Relaxed structures: Pnma Ni2Si(001) on P2/c MgWO4(110)

2 cells of Ni2Si(001) on 1 of MgWO4(110), with [100] along [001]; the film is strained by +0.0% and −1.0% in the plane and +0.7% along its normal. The learned potential PET-MAD placed the film on the substrate, for up to three pairs of terminations. DFT then relaxed up to 6 Å on each side of the interface, with the rest of the substrate held and the rest of the film rigid, and the same atoms of each slab alone.

The interface (12 Mg, 32 Ni, 48 O, 16 Si and 12 W atoms), relaxed in r2SCAN+rVV10:
120
Lattice="4.9077 0 0 -0.0356 7.3233 0 0 0 50.4" pbc="T T F"
O 4.141 1.623 7.144
O 3.62 5.766 7.057
Mg 3.893 3.64 7.715
W 3.621 0.046 7.864
O 1.949 0.399 8.254
O 0.702 4.314 8.356
O 4.423 7.082 9.427
O 2.916 3.335 9.459
W 1.337 4.274 10.001
Mg 1.281 0.541 10.124
O 0.424 2.377 10.293
O 2.045 5.898 10.261
O 4.675 4.605 11.042
O 3.01 1.111 11.128
W 3.785 2.708 11.348
Mg 3.738 6.408 11.29
O 2.236 3.671 11.839
O 0.565 0.013 12.011
O 4.506 2.607 12.984
O 2.833 6.281 13.121
W 1.28 7.255 13.631
Mg 1.298 3.538 13.677
O 2.052 1.552 13.854
O 0.379 5.346 13.891
O 4.671 0.247 14.685
O 2.998 4.041 14.723
Mg 3.752 2.055 14.899
W 3.734 5.661 14.945
O 2.182 6.636 15.456
O 0.544 2.985 15.593
O 4.47 5.57 16.578
O 2.833 1.92 16.715
W 1.28 2.894 17.226
Mg 1.262 6.501 17.271
O 2.016 4.515 17.448
O 0.379 0.985 17.485
O 4.636 3.209 18.28
O 2.963 7.003 18.317
W 3.734 1.3 18.539
Mg 3.716 5.017 18.494
O 2.182 2.275 19.05
O 0.509 5.948 19.187
O 4.47 1.209 20.173
O 2.797 4.882 20.309
W 1.245 5.857 20.82
Mg 1.262 2.14 20.866
O 2.016 0.154 21.042
O 0.343 3.948 21.08
O 2.963 2.642 21.911
O 4.6 6.172 21.874
Mg 3.716 0.657 22.088
W 3.699 4.263 22.134
O 2.146 5.237 22.644
O 0.509 1.587 22.781
O 4.442 4.176 23.763
O 2.773 0.518 23.905
W 1.225 1.484 24.419
Mg 1.234 5.095 24.476
O 1.985 3.09 24.661
O 0.297 6.894 24.689
O 4.581 1.808 25.461
O 2.915 5.586 25.509
Mg 3.715 3.631 25.663
W 3.638 7.214 25.729
O 2.106 0.847 26.262
O 0.512 4.438 26.447
O 4.29 7.172 27.358
O 2.996 3.763 27.562
Mg 1.175 0.495 28.019
W 1.351 4.13 28.002
O 0.733 2.41 28.345
O 1.366 5.897 28.596
Ni 0.111 2.326 30.116
Ni 0.168 5.903 30.091
Si 3.894 0.446 30.612
Si 3.794 4.127 30.644
Ni 1.572 4.105 31.031
Ni 1.603 0.46 31.058
Ni 3.23 2.272 31.848
Ni 3.237 5.959 31.832
Si 0.965 2.279 32.258
Si 0.965 5.949 32.262
Ni 4.637 0.449 32.95
Ni 4.619 4.115 32.937
Ni 2.187 0.452 33.533
Ni 2.169 4.115 33.514
Si 3.425 2.287 34.148
Si 3.406 5.946 34.143
Ni 0.774 2.285 34.547
Ni 0.759 5.94 34.551
Ni 4.017 0.456 35.409
Ni 3.998 4.12 35.406
Si 1.387 0.452 35.768
Si 1.369 4.114 35.768
Ni 2.602 2.29 36.43
Ni 2.584 5.952 36.43
Ni 0.15 2.288 37.027
Ni 0.132 5.95 37.027
Si 3.843 0.45 37.69
Si 3.825 4.112 37.69
Ni 1.557 0.47 38.065
Ni 1.539 4.131 38.065
Ni 3.189 2.286 38.908
Ni 3.172 5.947 38.908
Si 0.9 2.294 39.295
Si 0.882 5.956 39.295
Ni 4.587 0.458 39.952
Ni 4.569 4.12 39.952
Ni 2.125 0.46 40.488
Ni 2.107 4.121 40.488
Si 3.365 2.291 41.195
Si 3.348 5.953 41.195
Ni 0.697 2.29 41.608
Ni 0.679 5.952 41.608
Ni 4.031 0.462 42.417
Ni 4.013 4.124 42.417
Si 1.43 0.458 42.792
Si 1.412 4.12 42.792
Ni 2.595 2.292 43.293
Ni 2.577 5.954 43.293

The strained slab of Pnma Ni2Si(001) alone (32 Ni and 16 Si atoms), relaxed in r2SCAN+rVV10:
48
Lattice="4.9077 0 0 -0.0356 7.3233 0 0 0 26.88" pbc="T T F"
Ni 0.205 2.271 6.879
Ni 0.187 5.933 6.879
Si 3.92 0.437 7.324
Si 3.902 4.099 7.324
Ni 1.644 0.442 7.736
Ni 1.626 4.103 7.736
Ni 3.218 2.269 8.554
Ni 3.201 5.93 8.554
Si 0.986 2.272 8.966
Si 0.968 5.934 8.966
Ni 4.636 0.44 9.649
Ni 4.618 4.101 9.649
Ni 2.195 0.439 10.214
Ni 2.177 4.101 10.214
Si 3.439 2.273 10.853
Si 3.421 5.935 10.853
Ni 0.798 2.27 11.254
Ni 0.78 5.931 11.254
Ni 4.042 0.445 12.108
Ni 4.024 4.107 12.108
Si 1.411 0.44 12.476
Si 1.393 4.102 12.476
Ni 2.627 2.279 13.138
Ni 2.609 5.94 13.138
Ni 0.175 2.276 13.735
Ni 0.157 5.938 13.735
Si 3.868 0.439 14.399
Si 3.85 4.1 14.399
Ni 1.581 0.458 14.773
Ni 1.564 4.12 14.773
Ni 3.214 2.274 15.616
Ni 3.196 5.936 15.616
Si 0.924 2.283 16.003
Si 0.907 5.944 16.003
Ni 4.611 0.447 16.66
Ni 4.594 4.108 16.66
Ni 2.149 0.448 17.196
Ni 2.132 4.11 17.196
Si 3.39 2.28 17.903
Si 3.372 5.941 17.903
Ni 0.722 2.278 18.316
Ni 0.704 5.94 18.316
Ni 4.055 0.45 19.126
Ni 4.038 4.112 19.126
Si 1.454 0.446 19.5
Si 1.437 4.108 19.5
Ni 2.619 2.28 20.001
Ni 2.601 5.942 20.001

The interface (12 Mg, 32 Ni, 48 O, 16 Si and 12 W atoms), relaxed in r2SCAN+rVV10:
120
Lattice="4.9077 0 0 -0.0356 7.3233 0 0 0 50.4" pbc="T T F"
O 3.62 5.766 7.385
O 4.141 1.623 7.473
Mg 3.893 3.64 8.044
W 3.621 0.046 8.192
O 1.949 0.399 8.582
O 0.702 4.314 8.684
O 2.916 3.335 9.787
O 4.423 7.082 9.755
W 1.337 4.274 10.329
Mg 1.281 0.541 10.452
O 0.424 2.377 10.621
O 2.045 5.898 10.589
O 4.675 4.605 11.37
O 3.01 1.111 11.456
Mg 3.738 6.408 11.618
W 3.785 2.708 11.676
O 2.236 3.671 12.167
O 0.565 0.013 12.339
O 4.506 2.607 13.312
O 2.833 6.281 13.449
Mg 1.298 3.538 14.005
W 1.28 7.255 13.96
O 2.052 1.552 14.182
O 0.379 5.346 14.219
O 4.671 0.247 15.014
O 2.998 4.041 15.051
Mg 3.752 2.055 15.228
W 3.734 5.661 15.273
O 2.182 6.636 15.784
O 0.544 2.985 15.921
O 4.47 5.57 16.907
O 2.833 1.92 17.043
W 1.28 2.894 17.554
Mg 1.262 6.501 17.6
O 0.379 0.985 17.814
O 2.016 4.515 17.776
O 4.636 3.209 18.608
O 2.963 7.003 18.645
Mg 3.716 5.017 18.822
W 3.734 1.3 18.868
O 2.182 2.275 19.378
O 0.509 5.948 19.515
O 4.47 1.209 20.501
O 2.797 4.882 20.638
W 1.245 5.857 21.148
Mg 1.262 2.14 21.194
O 2.016 0.154 21.37
O 0.343 3.948 21.408
O 2.963 2.642 22.24
O 4.6 6.172 22.202
Mg 3.716 0.657 22.416
W 3.699 4.263 22.462
O 2.146 5.237 22.972
O 0.509 1.587 23.109
O 4.425 4.165 24.096
O 2.789 0.519 24.227
W 1.244 1.499 24.736
Mg 1.216 5.086 24.799
O 1.968 3.12 24.996
O 0.309 6.9 25.005
O 4.616 1.801 25.798
O 2.912 5.571 25.845
Mg 3.672 3.568 26.077
W 3.657 7.192 26.051
O 2.176 0.925 26.549
O 0.371 4.488 26.848
O 4.392 7.162 27.649
O 2.804 3.446 28.054
Mg 1.176 0.748 28.235
O 1.939 6.144 28.331
W 1.356 4.429 28.359
O 0.345 2.554 28.672
Ni 2.542 2.715 30.079
Ni 2.44 6.362 30.156
Si 4.77 2.603 30.268
Si 4.656 6.359 30.501
Ni 0.965 4.49 30.966
Ni 1.055 0.837 31.144
Ni 3.56 0.876 31.491
Ni 3.489 4.517 31.592
Si 2.232 2.668 32.271
Si 2.23 6.353 32.34
Ni 4.849 2.681 32.651
Ni 4.838 6.341 32.759
Ni 1.576 4.492 33.49
Ni 1.598 0.859 33.551
Si 4.211 0.861 33.879
Si 4.215 4.493 33.895
Ni 2.99 2.68 34.544
Ni 2.977 6.324 34.559
Ni 0.538 2.676 35.163
Ni 0.531 6.334 35.194
Si 1.771 0.85 35.821
Si 1.753 4.511 35.821
Ni 4.056 0.831 36.197
Ni 4.038 4.493 36.197
Ni 2.404 2.668 37.047
Ni 2.386 6.33 37.047
Si 4.688 2.649 37.422
Si 4.67 6.31 37.422
Ni 1.014 0.825 38.084
Ni 0.996 4.487 38.084
Ni 3.463 0.825 38.638
Ni 3.445 4.487 38.638
Si 2.258 2.652 39.366
Si 2.24 6.314 39.366
Ni 4.848 2.655 39.692
Ni 4.83 6.316 39.692
Ni 1.607 0.819 40.539
Ni 1.59 4.481 40.539
Si 4.164 0.821 40.878
Si 4.146 4.482 40.878
Ni 2.943 2.648 41.752
Ni 2.925 6.31 41.752
Ni 0.524 2.649 42.103
Ni 0.506 6.311 42.103
Si 1.74 0.82 42.85
Si 1.722 4.481 42.85
Ni 4.088 0.817 43.056
Ni 4.07 4.478 43.056

The strained slab of Pnma Ni2Si(001) alone (32 Ni and 16 Si atoms), relaxed in r2SCAN+rVV10:
48
Lattice="4.9077 0 0 -0.0356 7.3233 0 0 0 25.92" pbc="T T F"
Ni 2.314 2.636 6.495
Ni 2.296 6.298 6.495
Si 4.635 2.632 6.729
Si 4.617 6.294 6.729
Ni 0.952 0.804 7.431
Ni 0.934 4.465 7.431
Ni 3.44 0.806 7.818
Ni 3.423 4.467 7.818
Si 2.166 2.634 8.672
Si 2.148 6.295 8.672
Ni 4.74 2.636 9.041
Ni 4.722 6.297 9.041
Ni 1.499 0.801 9.862
Ni 1.481 4.462 9.862
Si 4.118 0.803 10.227
Si 4.1 4.464 10.227
Ni 2.896 2.63 10.901
Ni 2.878 6.291 10.901
Ni 0.448 2.631 11.503
Ni 0.43 6.293 11.503
Si 1.676 0.807 12.162
Si 1.658 4.469 12.162
Ni 3.961 0.788 12.537
Ni 3.943 4.45 12.537
Ni 2.309 2.625 13.387
Ni 2.291 6.287 13.387
Si 4.593 2.606 13.763
Si 4.575 6.268 13.763
Ni 0.919 0.783 14.425
Ni 0.901 4.444 14.425
Ni 3.368 0.782 14.979
Ni 3.351 4.444 14.979
Si 2.163 2.61 15.707
Si 2.146 6.271 15.707
Ni 4.754 2.612 16.033
Ni 4.736 6.274 16.033
Ni 1.513 0.777 16.879
Ni 1.495 4.438 16.879
Si 4.069 0.778 17.218
Si 4.051 4.44 17.218
Ni 2.848 2.605 18.092
Ni 2.83 6.267 18.092
Ni 0.429 2.607 18.443
Ni 0.412 6.268 18.443
Si 1.646 0.777 19.19
Si 1.628 4.439 19.19
Ni 3.993 0.774 19.396
Ni 3.976 4.436 19.396

The interface (12 Mg, 32 Ni, 48 O, 16 Si and 12 W atoms), relaxed in r2SCAN+rVV10:
120
Lattice="4.9077 0 0 -0.0356 7.3233 0 0 0 50.4" pbc="T T F"
O 0.696 4.562 7.009
O 2.887 3.343 8.248
W 1.377 4.323 8.543
O 2.064 6.041 8.899
O 0.525 2.422 8.951
Mg 1.477 0.68 9.109
O 4.712 4.629 9.727
O 3.265 1.077 9.762
W 3.843 2.811 10.044
Mg 3.684 6.301 10.136
O 2.331 3.688 10.65
O 0.55 7.303 10.762
O 4.561 2.617 11.692
O 2.819 6.275 11.91
Mg 1.321 3.545 12.391
W 1.272 7.258 12.413
O 2.065 1.538 12.599
O 0.365 5.347 12.655
O 4.671 0.247 13.45
O 2.998 4.041 13.488
Mg 3.752 2.055 13.664
W 3.734 5.661 13.71
O 2.182 6.636 14.221
O 0.544 2.985 14.357
O 4.47 5.57 15.343
O 2.833 1.92 15.48
W 1.28 2.894 15.991
Mg 1.262 6.501 16.036
O 2.016 4.515 16.213
O 0.379 0.985 16.25
O 4.636 3.209 17.045
O 2.963 7.003 17.082
W 3.734 1.3 17.304
Mg 3.716 5.017 17.259
O 2.182 2.275 17.815
O 0.509 5.948 17.952
O 4.47 1.209 18.938
O 2.797 4.882 19.074
Mg 1.262 2.14 19.631
W 1.245 5.857 19.585
O 2.016 0.154 19.807
O 0.343 3.948 19.845
O 4.6 6.172 20.639
O 2.963 2.642 20.676
Mg 3.716 0.657 20.853
W 3.699 4.263 20.899
O 2.146 5.237 21.409
O 0.509 1.587 21.546
O 4.434 4.172 22.532
O 2.797 0.521 22.669
W 1.245 1.496 23.179
Mg 1.227 5.102 23.225
O 1.981 3.117 23.401
O 0.308 6.91 23.439
O 4.614 1.809 24.249
O 2.928 5.612 24.303
Mg 3.677 3.617 24.435
W 3.682 7.222 24.519
O 2.163 0.889 24.986
O 0.464 4.572 25.122
O 2.706 3.417 26.229
O 4.354 7.183 26.183
Mg 1.25 0.776 26.72
W 1.156 4.485 26.778
O 0.299 2.532 27.018
O 1.842 6.144 27.037
O 4.526 4.779 27.797
W 3.59 2.844 27.97
O 2.768 1.185 28.111
Mg 3.398 6.42 28.316
O 2.164 3.983 28.521
O 4.476 2.694 29.59
Ni 2.025 0.859 30.188
Ni 1.969 4.611 30.32
Si 0.751 6.415 30.716
Si 0.832 2.706 30.803
Ni 3.456 6.402 31.104
Ni 3.341 2.711 31.227
Ni 0.18 0.892 31.998
Ni 0.151 4.561 32.002
Si 2.818 0.856 32.381
Si 2.833 4.592 32.414
Ni 1.584 2.723 33.084
Ni 1.546 6.384 33.065
Ni 4.007 6.386 33.636
Ni 4.035 2.727 33.657
Si 0.376 0.898 34.291
Si 0.357 4.556 34.295
Ni 2.643 0.891 34.676
Ni 2.618 4.555 34.684
Ni 0.956 2.728 35.544
Ni 0.935 6.392 35.532
Si 3.232 2.723 35.903
Si 3.214 6.385 35.903
Ni 4.465 0.9 36.566
Ni 4.448 4.562 36.566
Ni 2.014 0.898 37.163
Ni 1.996 4.559 37.163
Si 0.781 2.722 37.826
Si 0.763 6.383 37.826
Ni 3.402 2.741 38.2
Ni 3.385 6.403 38.2
Ni 0.145 0.895 39.044
Ni 0.127 4.557 39.044
Si 2.763 0.904 39.431
Si 2.745 4.566 39.431
Ni 1.524 2.73 40.087
Ni 1.507 6.391 40.087
Ni 3.97 2.731 40.624
Ni 3.952 6.393 40.624
Si 0.321 0.901 41.33
Si 0.303 4.563 41.33
Ni 2.56 0.9 41.743
Ni 2.542 4.561 41.743
Ni 0.968 2.733 42.553
Ni 0.951 6.395 42.553
Si 3.275 2.729 42.928
Si 3.257 6.391 42.928
Ni 4.458 0.902 43.428
Ni 4.44 4.563 43.428
